Relaxed crystal structures

K5La4Si4O16F (I-4), relaxed in r2SCAN:
{"group": "I-4", "cell": {"a": 12.515, "c": 5.537}, "sites": [["K", "2a", 0, 0, 0], ["K", "8g", 0.0928, 0.3971, 0.4996], ["La", "8g", 0.1179, 0.8148, 0.5141], ["Si", "8g", 0.1035, 0.2456, 0.0078], ["O", "8g", 0.0364, 0.2062, 0.2451], ["O", "8g", 0.0494, 0.199, 0.7609], ["O", "8g", 0.1149, 0.3758, 0.9962], ["O", "8g", 0.1995, 0.7752, 0.9547], ["F", "2b", 0, 0, 0.5]]}

LaOF (F-43m), relaxed in r2SCAN:
{"group": "F-43m", "cell": {"a": 5.744}, "sites": [["La", "4a", 0, 0, 0], ["O", "4c", 0.25, 0.25, 0.25], ["F", "4d", 0.75, 0.75, 0.75]]}

LaSc3(BO3)4 (R32), relaxed in r2SCAN:
{"group": "R32", "cell": {"a": 9.836, "c": 7.97}, "sites": [["La", "3a", 0, 0, 0], ["Sc", "9d", 0.5487, 0, 0], ["B", "3b", 0, 0, 0.5], ["B", "9e", 0.4492, 0, 0.5], ["O", "9e", 0.8597, 0, 0.5], ["O", "9e", 0.5894, 0, 0.5], ["O", "18f", 0.4534, 0.1408, 0.5157]]}

La3BiO4F4 (P-43m), relaxed in r2SCAN:
{"group": "P-43m", "cell": {"a": 5.733}, "sites": [["Bi", "1a", 0, 0, 0], ["La", "3c", 0, 0.5, 0.5], ["O", "4e", 0.239, 0.239, 0.239], ["F", "4e", 0.7363, 0.7363, 0.7363]]}

LaAcO2F2 (P-4m2), relaxed in r2SCAN:
{"group": "P-4m2", "cell": {"a": 4.134, "c": 5.857}, "sites": [["La", "1a", 0, 0, 0], ["Ac", "1c", 0.5, 0.5, 0.5], ["O", "2g", 0, 0.5, 0.2394], ["F", "2g", 0, 0.5, 0.7528]]}

La3YO4F4 (P-43m), relaxed in r2SCAN:
{"group": "P-43m", "cell": {"a": 5.657}, "sites": [["Y", "1a", 0, 0, 0], ["La", "3c", 0, 0.5, 0.5], ["O", "4e", 0.2449, 0.2449, 0.2449], ["F", "4e", 0.7591, 0.7591, 0.7591]]}

La3ThO4F5 (P-43m), relaxed in r2SCAN:
{"group": "P-43m", "cell": {"a": 5.747}, "sites": [["Th", "1a", 0, 0, 0], ["La", "3c", 0, 0.5, 0.5], ["O", "4e", 0.2313, 0.2313, 0.2313], ["F", "4e", 0.7545, 0.7545, 0.7545], ["F", "1b", 0.5, 0.5, 0.5]]}
